Relaxed crystal structures

BaCo2GeAs (I4mm), relaxed in r2SCAN:
{"group": "I4mm", "cell": {"a": 3.997, "c": 12.473}, "sites": [["Ba", "2a", 0, 0, 0], ["Ge", "2a", 0, 0, 0.3412], ["As", "2a", 0, 0, 0.6528], ["Co", "4b", 0, 0.5, 0.2457]]}

BaAgSn3 (I4mm), relaxed in PBEsol:
{"group": "I4mm", "cell": {"a": 5.005, "c": 11.178}, "sites": [["Ba", "2a", 0, 0, 0], ["Ag", "2a", 0, 0, 0.6415], ["Sn", "2a", 0, 0, 0.3999], ["Sn", "4b", 0, 0.5, 0.2514]]}

BaInGa3 (I4mm), relaxed in r2SCAN:
{"group": "I4mm", "cell": {"a": 4.708, "c": 11.041}, "sites": [["Ba", "2a", 0, 0, 0], ["Ga", "2a", 0, 0, 0.3748], ["In", "2a", 0, 0, 0.6235], ["Ga", "4b", 0, 0.5, 0.2595]]}

BaAg2SnGe (I4mm), relaxed in PBEsol:
{"group": "I4mm", "cell": {"a": 4.668, "c": 11.022}, "sites": [["Ba", "2a", 0, 0, 0], ["Ge", "2a", 0, 0, 0.3764], ["Sn", "2a", 0, 0, 0.6226], ["Ag", "4b", 0, 0.5, 0.2604]]}

BaAg2GeSi (I4mm), relaxed in r2SCAN:
{"group": "I4mm", "cell": {"a": 4.601, "c": 10.573}, "sites": [["Ba", "2a", 0, 0, 0], ["Ge", "2a", 0, 0, 0.39], ["Si", "2a", 0, 0, 0.6205], ["Ag", "4b", 0, 0.5, 0.2471]]}

BaAg2SnSb (I4mm), relaxed in PBEsol:
{"group": "I4mm", "cell": {"a": 4.749, "c": 11.595}, "sites": [["Ba", "2a", 0, 0, 0], ["Sb", "2a", 0, 0, 0.3805], ["Sn", "2a", 0, 0, 0.6275], ["Ag", "4b", 0, 0.5, 0.2487]]}

BaZnGaPb2 (I4mm), relaxed in r2SCAN:
{"group": "I4mm", "cell": {"a": 5.008, "c": 11.193}, "sites": [["Ba", "2a", 0, 0, 0], ["Zn", "2a", 0, 0, 0.3837], ["Ga", "2a", 0, 0, 0.6072], ["Pb", "4b", 0, 0.5, 0.2495]]}

BaZnIn3 (I4mm), relaxed in PBEsol:
{"group": "I4mm", "cell": {"a": 4.746, "c": 11.759}, "sites": [["Ba", "2a", 0, 0, 0], ["Zn", "2a", 0, 0, 0.3828], ["In", "2a", 0, 0, 0.6081], ["In", "4b", 0, 0.5, 0.2603]]}

BaZnGaSn2 (I4mm), relaxed in r2SCAN:
{"group": "I4mm", "cell": {"a": 4.859, "c": 11.061}, "sites": [["Ba", "2a", 0, 0, 0], ["Zn", "2a", 0, 0, 0.3812], ["Ga", "2a", 0, 0, 0.6084], ["Sn", "4b", 0, 0.5, 0.2493]]}

BaZnGaSn2 (I-4m2), relaxed in r2SCAN:
{"group": "I-4m2", "cell": {"a": 4.975, "c": 10.868}, "sites": [["Ba", "2a", 0, 0, 0], ["Zn", "2c", 0, 0.5, 0.25], ["Ga", "2d", 0, 0.5, 0.75], ["Sn", "4e", 0, 0, 0.3669]]}
